Relaxed crystal structures

Zr4AlC3 (P63/mmc), relaxed in r2SCAN+rVV10:
{"group": "P6_3/mmc", "cell": {"a": 3.334, "c": 25.255}, "sites": [["Zr", "4e", 0, 0, 0.1563], ["Zr", "4f", "1/3", "2/3", 0.0519], ["Al", "2c", "1/3", "2/3", 0.25], ["C", "2a", 0, 0, 0], ["C", "4f", "1/3", "2/3", 0.61]]}

ZrBeAl (P-6m2), relaxed in r2SCAN+rVV10:
{"group": "P-6m2", "cell": {"a": 4.098, "c": 3.246}, "sites": [["Zr", "1a", 0, 0, 0], ["Al", "1d", "1/3", "2/3", 0.5], ["Be", "1f", "2/3", "1/3", 0.5]]}

Zr2AlSi (Amm2), relaxed in r2SCAN+rVV10:
{"group": "Amm2", "cell": {"a": 3.839, "b": 3.824, "c": 10.172}, "sites": [["Zr", "2a", 0, 0, 0.148], ["Zr", "2b", 0.5, 0, 0.8572], ["Al", "2a", 0, 0, 0.4249], ["Si", "2b", 0.5, 0, 0.5811]]}

Zr3Al3C5 (P63/mmc), relaxed in r2SCAN+rVV10:
{"group": "P6_3/mmc", "cell": {"a": 3.344, "c": 27.595}, "sites": [["Zr", "2a", 0, 0, 0], ["Zr", "4f", "1/3", "2/3", 0.5955], ["Al", "2b", 0, 0, 0.25], ["Al", "4f", "1/3", "2/3", 0.1774], ["C", "2c", "1/3", "2/3", 0.25], ["C", "4e", 0, 0, 0.1524], ["C", "4f", "1/3", "2/3", 0.0502]]}

Zr3Al2SiC5 (P63mc), relaxed in r2SCAN+rVV10:
{"group": "P6_3mc", "cell": {"a": 3.325, "c": 27.672}, "sites": [["Zr", "2a", 0, 0, 0], ["C", "2b", "1/3", "2/3", 0.05], ["Zr", "2b", "1/3", "2/3", 0.593], ["C", "2a", 0, 0, 0.1614], ["Al", "2b", "1/3", "2/3", 0.1723], ["Si", "2a", 0, 0, 0.2359], ["C", "2b", "1/3", "2/3", 0.2476], ["Al", "2b", "1/3", "2/3", 0.3232], ["C", "2a", 0, 0, 0.3473], ["Zr", "2b", "1/3", "2/3", 0.9051], ["C", "2b", "1/3", "2/3", 0.4495]]}

Zr3BeAlC4 (R3m), relaxed in r2SCAN+rVV10:
{"group": "R3m", "cell": {"a": 3.31, "c": 33.177}, "sites": [["Zr", "3a", 0, 0, 0], ["C", "3a", 0, 0, 0.7088], ["Zr", "3a", 0, 0, 0.413], ["C", "3a", 0, 0, 0.1282], ["Al", "3a", 0, 0, 0.8143], ["Be", "3a", 0, 0, 0.1943], ["C", "3a", 0, 0, 0.8741], ["Zr", "3a", 0, 0, 0.5866], ["C", "3a", 0, 0, 0.2917]]}

Zr4Al5C7 (P63/mmc), relaxed in r2SCAN+rVV10:
{"group": "P6_3/mmc", "cell": {"a": 3.36, "c": 39.392}, "sites": [["Al", "4f", "1/3", "2/3", 0.0219], ["C", "4f", "1/3", "2/3", 0.5331], ["Zr", "4e", 0, 0, 0.0778], ["C", "4f", "1/3", "2/3", 0.1094], ["Zr", "4f", "1/3", "2/3", 0.6423], ["C", "4e", 0, 0, 0.1819], ["Al", "4f", "1/3", "2/3", 0.1992], ["C", "2c", "1/3", "2/3", 0.25], ["Al", "2b", 0, 0, 0.25]]}

Zr6BeAl3C8 (Pm), relaxed in r2SCAN+rVV10:
{"group": "Pm", "cell": {"a": 5.79, "b": 3.338, "c": 11.359, "beta": 99.84}, "sites": [["Zr", "1a", 0, 0, 0], ["Zr", "1b", 0.4991, 0.5, 0.0015], ["C", "1a", 0.7072, 0, 0.1254], ["C", "1b", 0.2087, 0.5, 0.1255], ["Zr", "1a", 0.4098, 0, 0.2346], ["Zr", "1b", 0.9119, 0.5, 0.2309], ["C", "1a", 0.1269, 0, 0.3762], ["C", "1b", 0.6271, 0.5, 0.3891], ["Al", "1a", 0.8234, 0, 0.4324], ["Al", "1b", 0.2973, 0.5, 0.437], ["Be", "1a", 0.1965, 0, 0.5886], ["Al", "1b", 0.6901, 0.5, 0.5786], ["C", "1a", 0.8835, 0, 0.6187], ["C", "1b", 0.3631, 0.5, 0.6201], ["Zr", "1a", 0.5848, 0, 0.7705], ["Zr", "1b", 0.0918, 0.5, 0.767], ["C", "1a", 0.2913, 0, 0.8771], ["C", "1b", 0.7911, 0.5, 0.876]]}

MgZr6Al3C8 (Pm), relaxed in r2SCAN:
{"group": "Pm", "cell": {"a": 5.892, "b": 3.396, "c": 11.441, "beta": 99.87}, "sites": [["Zr", "1a", 0, 0, 0], ["Zr", "1b", 0.5007, 0.5, 0.0004], ["C", "1a", 0.7074, 0, 0.1228], ["C", "1b", 0.2082, 0.5, 0.1229], ["Zr", "1a", 0.408, 0, 0.228], ["Zr", "1b", 0.9107, 0.5, 0.2275], ["C", "1a", 0.1251, 0, 0.3758], ["C", "1b", 0.6275, 0.5, 0.3841], ["Al", "1a", 0.8102, 0, 0.4263], ["Al", "1b", 0.307, 0.5, 0.4267], ["Mg", "1a", 0.1937, 0, 0.5792], ["Al", "1b", 0.6899, 0.5, 0.5782], ["C", "1a", 0.8603, 0, 0.6203], ["C", "1b", 0.3888, 0.5, 0.6273], ["Zr", "1a", 0.59, 0, 0.7698], ["Zr", "1b", 0.0916, 0.5, 0.7723], ["C", "1a", 0.2915, 0, 0.876], ["C", "1b", 0.7939, 0.5, 0.8768]]}

Zr6Al5C9 (P63/mmc), relaxed in r2SCAN+rVV10:
{"group": "P6_3/mmc", "cell": {"a": 3.359, "c": 50.169}, "sites": [["Al", "4f", "1/3", "2/3", 0.0172], ["C", "4f", "1/3", "2/3", 0.526], ["Zr", "4e", 0, 0, 0.0616], ["C", "4f", "1/3", "2/3", 0.0852], ["Zr", "4f", "1/3", "2/3", 0.6129], ["C", "4e", 0, 0, 0.1405], ["Zr", "4f", "1/3", "2/3", 0.1651], ["C", "4f", "1/3", "2/3", 0.6965], ["Al", "4e", 0, 0, 0.2101], ["C", "2b", 0, 0, 0.25], ["Al", "2d", "1/3", "2/3", 0.75]]}
